Relaxed structures: Pnnm NiSb2(101) on R-3m CuAlO2(01-12)

2 cells of NiSb2(101) on 5 of CuAlO2(01-12), with [10-1] along [20-2-1]; the film is strained by +2.8% and −0.1% in the plane and −0.7% along its normal. The learned potential PET-MAD placed the film on the substrate, for up to three pairs of terminations. DFT then relaxed up to 6 Å on each side of the interface, with the rest of the substrate held and the rest of the film rigid, and the same atoms of each slab alone.

The interface (40 Al, 40 Cu, 16 Ni, 80 O and 32 Sb atoms), relaxed in r2SCAN+rVV10:
208
Lattice="2.8343 5.8806 0 -11.3372 5.8806 0 0 0 43.2" pbc="T T F"
O -4.253 2.818 6.734
O -1.418 2.818 6.734
O -9.921 8.699 6.734
O -7.087 8.699 6.734
O -4.253 8.699 6.734
Cu -1.417 1.032 7.222
Cu -9.92 6.912 7.222
Cu -7.086 6.912 7.222
Cu -4.251 6.912 7.222
Cu -1.417 6.912 7.222
Al -5.669 3.791 7.298
Al -2.835 3.791 7.298
Al -0.001 3.791 7.298
Al -8.504 9.671 7.298
Al -5.669 9.671 7.298
O -7.087 5.087 7.643
O -4.252 5.087 7.643
O -1.418 5.087 7.643
O 1.416 5.087 7.643
O -7.087 10.967 7.643
O -5.67 3.541 9.131
O -2.835 3.541 9.131
O -0.001 3.541 9.131
O -8.504 9.421 9.131
O -5.67 9.421 9.131
Cu -2.833 1.752 9.603
Cu 0.001 1.752 9.603
Al -7.087 4.711 9.573
Al -4.253 4.711 9.573
Al -1.418 4.711 9.573
Al 1.416 4.711 9.573
Cu -8.502 7.633 9.603
Cu -5.668 7.633 9.603
Cu -2.833 7.633 9.603
Al -7.087 10.591 9.573
O -8.503 5.853 10.081
O -5.669 5.853 10.081
O -2.835 5.853 10.081
O 0 5.853 10.081
O -8.503 11.734 10.081
O -7.086 4.255 11.429
O -4.252 4.255 11.429
O -1.417 4.255 11.429
O 1.417 4.255 11.429
O -7.086 10.135 11.429
Cu -4.252 2.466 11.939
Cu -1.417 2.466 11.939
Al -8.503 5.406 11.939
Al -5.669 5.406 11.939
Al -2.834 5.406 11.939
Al 0 5.406 11.939
Cu -9.92 8.346 11.939
Cu -7.086 8.346 11.939
Cu -4.252 8.346 11.939
Al -8.503 11.286 11.939
O -9.92 6.558 12.457
O -7.086 6.558 12.457
O -4.252 6.558 12.457
O -1.417 6.557 12.457
O 1.417 6.557 12.457
O -8.503 4.937 13.778
O -5.669 4.937 13.778
O -2.834 4.937 13.778
O 0 4.937 13.778
O -8.503 10.818 13.778
Cu -5.669 3.148 14.296
Cu -2.834 3.148 14.296
Cu 0 3.148 14.296
Al -9.92 6.089 14.296
Al -7.086 6.089 14.296
Al -4.252 6.089 14.296
Al -1.417 6.089 14.296
Al 1.417 6.089 14.296
Cu -8.503 9.029 14.296
Cu -5.669 9.029 14.296
O 0 1.36 14.814
O -8.503 7.241 14.814
O -5.669 7.241 14.814
O -2.834 7.241 14.814
O 0 7.241 14.814
O -9.92 5.62 16.136
O -7.086 5.62 16.136
O -4.251 5.62 16.136
O -1.417 5.62 16.136
O 1.417 5.62 16.136
Al 0 0.891 16.654
Cu -7.086 3.832 16.654
Cu -4.252 3.831 16.654
Cu -1.417 3.831 16.654
Cu 1.417 3.831 16.654
Al -8.503 6.772 16.654
Al -5.669 6.772 16.654
Al -2.834 6.772 16.654
Al 0 6.772 16.654
Cu -7.086 9.712 16.654
O -1.417 2.043 17.172
O -9.92 7.924 17.172
O -7.086 7.924 17.172
O -4.252 7.924 17.172
O -1.417 7.924 17.172
O 0 0.422 18.493
O -8.503 6.303 18.493
O -5.669 6.303 18.493
O -2.834 6.303 18.493
O 0 6.303 18.493
Al -1.417 1.574 19.012
Cu -8.503 4.515 19.012
Cu -5.669 4.515 19.012
Cu -2.834 4.515 19.012
Cu 0 4.515 19.012
Al -9.92 7.455 19.012
Al -7.086 7.455 19.012
Al -4.252 7.455 19.012
Al -1.417 7.455 19.012
Cu -8.503 10.395 19.012
O -2.833 2.725 19.522
O -0.002 2.724 19.524
O -8.503 8.605 19.518
O -5.668 8.608 19.523
O -2.834 8.607 19.523
O -1.42 1.117 20.873
O -9.921 6.998 20.868
O -7.085 6.998 20.87
O -4.25 7.007 20.873
O -1.415 7.002 20.873
Cu -9.924 5.219 21.336
Cu -7.081 5.215 21.348
Cu -4.251 5.227 21.334
Cu -1.415 5.217 21.342
Cu 1.415 5.214 21.331
Al -2.833 2.268 21.371
Al -0.002 2.26 21.375
Al -8.501 8.143 21.364
Al -5.667 8.156 21.378
Al -2.836 8.154 21.377
O -4.247 3.44 21.805
O -1.416 3.428 21.825
O 1.419 3.43 21.808
O -7.097 9.318 21.814
O -4.246 9.313 21.845
O -2.841 1.9 23.303
O 0.005 1.87 23.296
O -8.508 7.771 23.273
O -5.685 7.769 23.274
O -2.814 7.777 23.289
Al 1.426 3.148 23.626
Al -4.253 3.191 23.628
Al -7.093 9.048 23.644
Al -1.416 3.153 23.661
Cu -2.827 5.978 23.738
Al -4.25 9.023 23.706
Cu -0.014 0.067 23.822
Cu -8.485 5.984 23.811
Cu -5.677 5.97 23.778
Cu 0.022 5.975 23.79
O -2.84 4.195 24.146
O 0.021 4.161 24.124
O -5.69 10.065 24.134
O -5.649 4.178 24.203
O -8.511 10.015 24.222
Sb -7.25 6.324 26.434
Sb 1.019 5.723 26.512
Sb -4.648 8.535 26.586
Sb -1.569 3.324 26.704
Ni -0.034 1.4 27.248
Ni -5.749 4.352 27.167
Ni -1.388 5.771 27.245
Ni -7.065 8.705 27.224
Sb -4.107 2.414 27.632
Sb -9.724 5.361 27.59
Sb -3.88 5.999 27.628
Sb -9.539 8.991 27.596
Sb -0.951 1.677 29.504
Sb -6.619 4.608 29.465
Sb -0.654 5.219 29.527
Sb -6.367 8.137 29.505
Ni -3.409 1.859 30.121
Ni 0.926 3.299 30.109
Ni -9.056 4.788 30.089
Ni -4.762 6.228 30.115
Sb -3.143 4.352 30.748
Sb -8.824 7.276 30.75
Sb -3.014 7.978 30.746
Sb -8.658 10.907 30.743
Sb -2.578 1.394 32.499
Sb 0.03 3.69 32.492
Sb -8.247 4.335 32.499
Sb -5.639 6.631 32.492
Ni -2.389 3.873 33.227
Ni 1.803 5.363 33.232
Ni -8.057 6.813 33.227
Ni -3.866 8.303 33.232
Sb -2.219 6.423 33.645
Sb -7.888 9.363 33.645
Sb -4.841 4.116 33.652
Sb -10.51 7.056 33.652
Sb -2.058 2.618 35.537
Sb -7.727 5.558 35.537
Sb 0.59 4.884 35.55
Sb -5.079 7.824 35.55
Ni -0.415 0.655 35.687
Ni -6.084 3.595 35.687
Ni -1.925 5.107 35.685
Ni -7.593 8.047 35.685
Sb -1.754 7.54 36.535
Sb -7.423 10.48 36.535
Sb -4.329 5.204 36.556
Sb -9.998 8.144 36.556

The strained slab of Pnnm NiSb2(101) alone (16 Ni and 32 Sb atoms), relaxed in r2SCAN+rVV10:
48
Lattice="2.8343 5.8806 0 -11.3372 5.8806 0 0 0 23.04" pbc="T T F"
Sb 1.357 6.395 6.528
Sb -4.311 9.335 6.528
Sb -1.227 4.075 6.564
Sb -6.896 7.016 6.564
Ni 0.27 2.132 7.368
Ni -5.398 5.072 7.368
Ni -1.056 6.503 7.359
Ni -6.725 9.443 7.359
Sb -3.573 6.736 7.549
Sb -9.242 9.676 7.549
Sb -3.74 3.116 7.551
Sb -9.409 6.057 7.551
Sb -0.911 1.766 9.462
Sb -6.58 4.707 9.462
Sb -0.684 5.337 9.464
Sb -6.353 8.278 9.464
Ni -3.362 1.991 9.962
Ni 0.937 3.434 9.966
Ni -9.031 4.932 9.962
Ni -4.732 6.374 9.966
Sb -3.149 4.455 10.637
Sb -8.818 7.396 10.637
Sb -2.976 8.064 10.641
Sb -8.645 11.004 10.641
Sb -2.615 1.386 12.382
Sb -0.007 3.682 12.375
Sb -8.284 4.326 12.382
Sb -5.676 6.622 12.375
Ni -2.426 3.864 13.111
Ni 1.766 5.355 13.115
Ni -8.095 6.804 13.111
Ni -3.903 8.295 13.115
Sb -4.878 4.107 13.535
Sb -2.256 6.414 13.528
Sb -10.547 7.047 13.535
Sb -7.925 9.354 13.528
Sb -2.095 2.609 15.421
Sb 0.553 4.876 15.433
Sb -7.764 5.549 15.421
Sb -5.116 7.816 15.433
Ni -0.453 0.646 15.57
Ni -6.121 3.587 15.57
Ni -1.962 5.098 15.568
Ni -7.631 8.039 15.568
Sb -4.366 5.195 16.439
Sb -1.791 7.531 16.418
Sb -10.035 8.135 16.439
Sb -7.46 10.471 16.418
